Relaxed structures from a DFT study of SiH2(NHtBu)2 adsorbed on bare NiSi(010), in the setting Pnma, whose b is the shortest axis

They can include metastable forms and reference structures, such as a clean host or a free molecule. Learned potentials proposed many of the starting structures, and made any amorphous part.

A slab (C8H22N2Ni80Si81), relaxed in rev-vdW-DF2 with the first 64 atoms held:
193
Lattice="15.1925 0 0 -1.3054 15.1363 0 0 0 31.279" pbc="T T F"
Si 0.968 0.356 5.045
Si 8.564 0.356 5.045
Si 4.069 0.995 5.045
Si 11.666 0.995 5.045
Ni 6.34 1.21 5.045
Ni 13.935 1.21 5.045
Ni 0.987 2.635 5.045
Ni 8.583 2.635 5.045
Si 4.44 4.14 5.045
Si 12.036 4.14 5.045
Si -0.054 4.779 5.045
Si 7.541 4.779 5.045
Ni 2.215 4.993 5.045
Ni 9.812 4.993 5.045
Ni 4.459 6.42 5.045
Ni 12.055 6.42 5.045
Si 0.315 7.924 5.045
Si 7.912 7.924 5.045
Si 3.417 8.563 5.045
Si 11.013 8.563 5.045
Ni 5.687 8.777 5.045
Ni 13.284 8.777 5.045
Ni 0.334 10.204 5.045
Ni 7.93 10.204 5.045
Si 3.787 11.708 5.045
Si 11.383 11.708 5.045
Si -0.707 12.347 5.045
Si 6.888 12.347 5.045
Ni 1.562 12.562 5.045
Ni 9.159 12.562 5.045
Ni 3.806 13.988 5.045
Ni 11.402 13.988 5.045
Ni 2.485 1.148 6.734
Ni 10.081 1.148 6.734
Ni 4.728 2.574 6.734
Ni 12.325 2.574 6.734
Si 6.998 2.789 6.734
Si 14.594 2.789 6.734
Si 2.504 3.429 6.734
Si 10.1 3.429 6.734
Ni 5.957 4.932 6.734
Ni 13.553 4.932 6.734
Ni 0.604 6.359 6.734
Ni 8.2 6.359 6.734
Si 2.874 6.574 6.734
Si 10.47 6.574 6.734
Si 5.975 7.212 6.734
Si 13.572 7.212 6.734
Ni 1.832 8.717 6.734
Ni 9.428 8.717 6.734
Ni 4.076 10.143 6.734
Ni 11.672 10.143 6.734
Si 6.346 10.357 6.734
Si 13.942 10.357 6.734
Si 1.851 10.996 6.734
Si 9.447 10.996 6.734
Ni 5.304 12.5 6.734
Ni 12.9 12.5 6.734
Ni -0.048 13.926 6.734
Ni 7.547 13.926 6.734
Si 2.221 14.141 6.734
Si 9.818 14.141 6.734
Si 5.323 14.781 6.734
Si 12.919 14.781 6.734
Si 8.476 0.441 8.301
Si 11.776 0.91 8.289
Si 11.945 4.242 8.289
Si 0.052 4.695 8.291
Si 0.217 8.02 8.293
Si 3.54 8.473 8.283
Si 3.668 11.812 8.267
Si 7.023 12.273 8.276
Ni 14.024 1.169 8.421
Ni 6.298 1.279 8.426
Ni 1.061 2.599 8.436
Ni 8.533 2.714 8.422
Ni 2.3 4.95 8.425
Ni 9.769 5.066 8.437
Ni 4.535 6.376 8.428
Ni 12.011 6.502 8.414
Ni 5.793 8.746 8.442
Ni 13.236 8.846 8.427
Ni 8.008 10.179 8.434
Ni 0.277 10.284 8.441
Ni 9.255 12.521 8.442
Ni 3.753 14.078 8.404
Si 1.064 0.319 8.487
Si 4.022 1.091 8.491
Si 4.531 4.094 8.494
Si 7.497 4.864 8.487
Si 8.013 7.895 8.487
Si 10.961 8.653 8.496
Si 11.477 11.662 8.493
Si -0.774 12.431 8.501
Ni 1.504 12.635 8.453
Ni 11.477 13.943 8.469
Ni 4.086 10.166 9.749
Ni 5.309 12.501 9.683
Ni 10.094 1.147 9.768
Ni 12.315 2.589 9.778
Ni 13.57 4.914 9.778
Ni 0.587 6.372 9.78
Ni 1.859 8.692 9.755
Ni 7.527 13.935 9.825
Si 14.563 2.839 10.006
Si 10.154 3.401 9.995
Si 2.838 6.618 10.001
Si 13.612 7.175 10.004
Si 6.343 10.451 10.035
Si 1.93 10.943 9.985
Si 9.756 14.19 10.006
Si 5.35 14.759 9.998
Si 7.029 2.721 10.236
Si 2.439 3.454 10.24
Si 10.526 6.522 10.234
Si 5.884 7.221 10.221
Si 2.28 14.095 10.232
Si 12.862 14.798 10.233
Ni 2.562 1.146 10.319
Ni 4.725 2.64 10.32
Ni 6.029 4.93 10.31
Ni 8.205 6.427 10.301
Ni 9.491 8.719 10.319
Ni 11.652 10.194 10.31
Si 13.946 10.248 10.253
Si 9.367 11.046 10.283
Ni -0.047 14.001 10.313
Ni 12.968 12.482 10.356
Ni 13.697 1.47 11.621
Ni 8.891 2.425 11.636
Ni 1.959 5.284 11.638
Ni 5.433 9.066 11.605
Ni 0.658 9.949 11.606
Si -0.308 12.089 11.648
Ni 4.151 13.716 11.646
Si 8.738 0.117 11.707
Ni 6.611 1.044 11.702
Si 11.387 1.185 11.687
Ni 0.798 2.907 11.697
Si 12.206 3.85 11.717
Si 7.87 4.551 11.744
Ni 10.091 4.838 11.679
Si -0.363 4.943 11.721
Ni 12.379 6.176 11.654
Ni 4.259 6.694 11.702
Si 0.5 7.613 11.73
Si 7.617 8.23 11.696
Ni 13.565 8.576 11.717
Si 3.1 8.723 11.716
Si 3.968 11.37 11.72
Ni 1.884 12.393 11.663
Si 6.443 12.575 11.654
Ni 11.199 14.234 11.672
Si 0.714 0.667 11.757
Si 4.397 0.746 11.784
Si 4.171 4.452 11.753
Si 11.331 8.289 11.811
Si 11.11 11.981 11.792
Ni 8.756 13.006 11.831
Ni 7.725 10.524 11.859
H 8.343 10.111 13.319
H 9.094 13.284 13.344
H 10.754 10.197 13.416
N 10.666 11.225 13.574
Si 8.81 11.63 13.617
H 13.387 11.82 13.614
H 13.089 10.123 14.078
H 11.742 13.648 14.249
C 13.003 11.168 14.416
H 5.499 11.152 14.547
H 7.073 9.254 14.825
C 11.566 11.534 14.776
N 8.068 11.912 15.133
C 11.474 13.02 15.118
H 13.655 11.303 15.292
H 7.994 12.904 15.367
H 10.467 13.305 15.455
C 5.69 11.447 15.59
H 11.153 9.592 15.678
H 5.495 12.527 15.68
C 7.376 9.611 15.82
C 11.112 10.66 15.948
H 12.181 13.248 15.929
H 8.429 9.341 15.987
C 7.138 11.116 15.983
H 4.976 10.913 16.236
H 10.092 10.914 16.26
H 6.768 9.071 16.56
H 11.787 10.816 16.802
C 7.388 11.523 17.442
H 7.25 12.608 17.572
H 8.41 11.266 17.757
H 6.681 11.011 18.111

A slab (C8H22N2Ni80Si81), relaxed in vdW-DF2 with the first 64 atoms held:
193
Lattice="15.6532 0 0 -1.345 15.5953 0 0 0 32.2276" pbc="T T F"
Si 0.997 0.367 5.198
Si 8.824 0.367 5.198
Si 4.193 1.025 5.198
Si 12.02 1.025 5.198
Ni 6.532 1.247 5.198
Ni 14.358 1.247 5.198
Ni 1.017 2.715 5.198
Ni 8.843 2.715 5.198
Si 4.574 4.266 5.198
Si 12.401 4.266 5.198
Si -0.056 4.923 5.198
Si 7.77 4.923 5.198
Ni 2.282 5.145 5.198
Ni 10.109 5.145 5.198
Ni 4.594 6.615 5.198
Ni 12.42 6.615 5.198
Si 0.324 8.164 5.198
Si 8.151 8.164 5.198
Si 3.52 8.823 5.198
Si 11.347 8.823 5.198
Ni 5.859 9.043 5.198
Ni 13.686 9.043 5.198
Ni 0.344 10.514 5.198
Ni 8.17 10.514 5.198
Si 3.902 12.063 5.198
Si 11.729 12.063 5.198
Si -0.729 12.722 5.198
Si 7.097 12.722 5.198
Ni 1.609 12.943 5.198
Ni 9.436 12.943 5.198
Ni 3.921 14.412 5.198
Ni 11.748 14.412 5.198
Ni 2.56 1.183 6.938
Ni 10.387 1.183 6.938
Ni 4.872 2.652 6.938
Ni 12.699 2.652 6.938
Si 7.211 2.873 6.938
Si 15.037 2.873 6.938
Si 2.58 3.533 6.938
Si 10.406 3.533 6.938
Ni 6.138 5.082 6.938
Ni 13.964 5.082 6.938
Ni 0.623 6.552 6.938
Ni 8.449 6.552 6.938
Si 2.961 6.773 6.938
Si 10.788 6.773 6.938
Si 6.157 7.431 6.938
Si 13.984 7.431 6.938
Ni 1.888 8.981 6.938
Ni 9.714 8.981 6.938
Ni 4.2 10.45 6.938
Ni 12.026 10.45 6.938
Si 6.538 10.672 6.938
Si 14.365 10.672 6.938
Si 1.908 11.33 6.938
Si 9.734 11.33 6.938
Ni 5.465 12.88 6.938
Ni 13.291 12.88 6.938
Ni -0.05 14.349 6.938
Ni 7.776 14.349 6.938
Si 2.288 14.57 6.938
Si 10.115 14.57 6.938
Si 5.484 15.229 6.938
Si 13.311 15.229 6.938
Si 1.016 0.403 8.649
Si 8.828 0.413 8.637
Si 4.228 1.046 8.646
Si 12.062 1.029 8.637
Ni 6.547 1.238 8.645
Si 4.588 4.301 8.648
Si 12.408 4.317 8.633
Si -0.008 4.925 8.636
Si 7.807 4.939 8.642
Si 0.33 8.205 8.641
Si 8.18 8.221 8.643
Si 3.577 8.826 8.63
Si 3.861 12.091 8.613
Si 7.185 12.73 8.599
Ni 3.883 14.435 8.635
Ni 14.383 1.213 8.655
Ni 0.998 2.727 8.661
Ni 8.814 2.742 8.664
Ni 2.309 5.114 8.666
Ni 10.128 5.128 8.657
Ni 4.578 6.626 8.654
Ni 12.39 6.642 8.658
Si 11.376 8.868 8.676
Ni 5.898 9.023 8.674
Ni 13.697 9.022 8.668
Ni 0.299 10.531 8.685
Ni 8.162 10.542 8.66
Si 11.758 12.079 8.694
Si -0.722 12.735 8.675
Ni 1.609 12.916 8.675
Ni 9.48 12.91 8.678
Ni 11.716 14.409 8.705
Ni 5.488 12.885 10.165
Ni 12.683 2.703 10.341
Ni 0.619 6.594 10.348
Si 5.481 15.201 10.344
Ni 2.632 1.164 10.403
Ni 10.426 1.181 10.35
Ni 4.851 2.712 10.391
Si 7.156 2.886 10.395
Si 14.995 2.876 10.381
Si 2.596 3.481 10.402
Si 10.426 3.487 10.374
Ni 14.031 5.048 10.36
Ni 6.2 5.073 10.383
Ni 8.434 6.612 10.351
Si 2.926 6.776 10.382
Si 10.747 6.78 10.395
Si 6.157 7.38 10.388
Si 14.015 7.359 10.37
Ni 1.963 8.952 10.351
Ni 9.761 8.974 10.434
Ni 4.205 10.5 10.365
Si 14.293 10.646 10.43
Si 6.526 10.702 10.404
Si 1.966 11.265 10.366
Ni -0.05 14.416 10.403
Ni 7.728 14.412 10.383
Si 2.273 14.592 10.391
Si 10.023 14.586 10.396
Si 13.336 15.178 10.392
Ni 11.972 10.517 10.523
Si 9.692 11.301 10.473
Ni 13.363 12.846 10.484
Ni 6.565 1.235 11.917
Ni 14.379 1.245 11.908
Ni 1.004 2.758 11.924
Ni 8.84 2.754 11.911
Ni 2.311 5.149 11.921
Ni 10.152 5.126 11.915
Ni 4.584 6.649 11.93
Ni 12.449 6.58 11.901
Ni 13.752 8.978 11.927
Ni 5.875 9.057 11.907
Ni 0.392 10.501 11.876
Ni 1.759 12.922 11.895
Ni 3.965 14.428 11.918
Ni 11.713 14.472 11.884
Si 12.094 0.991 12.048
Si 8.035 8.246 12.029
Si -0.482 12.641 11.981
Si 6.919 12.723 11.998
Si 0.918 0.472 12.09
Si 8.746 0.467 12.055
Si 4.298 0.95 12.098
Si 12.33 4.298 12.062
Si 4.498 4.357 12.079
Si 0.031 4.87 12.061
Si 7.871 4.867 12.062
Si 0.282 8.206 12.066
Si 11.483 8.655 12.07
Si 3.596 8.753 12.069
Ni 8.093 10.619 12.135
Si 3.953 12.118 12.096
Si 11.558 12.21 12.129
Ni 9.3 12.992 12.056
H 8.862 10.314 13.657
H 9.348 13.382 13.691
H 11.286 10.474 13.99
Si 9.258 11.79 14.038
N 11.138 11.488 14.089
H 13.864 12.161 14.182
H 13.596 10.506 14.748
H 12.144 14.006 14.68
H 6.029 10.75 14.769
C 13.476 11.563 15.007
H 7.958 9.185 15.313
C 12.008 11.911 15.311
N 8.409 11.992 15.524
C 11.855 13.424 15.559
C 6.069 11.135 15.79
H 5.696 12.163 15.779
H 8.248 12.963 15.777
H 10.831 13.692 15.828
H 14.094 11.772 15.883
C 8.027 9.621 16.31
C 7.518 11.081 16.339
H 11.614 10.025 16.353
H 5.398 10.532 16.409
H 12.507 13.717 16.386
C 11.557 11.1 16.549
H 9.061 9.548 16.654
H 10.542 11.353 16.843
H 7.409 9.013 16.975
H 12.226 11.322 17.384
C 7.543 11.607 17.795
H 7.203 12.647 17.836
H 8.552 11.559 18.212
H 6.88 11.013 18.427
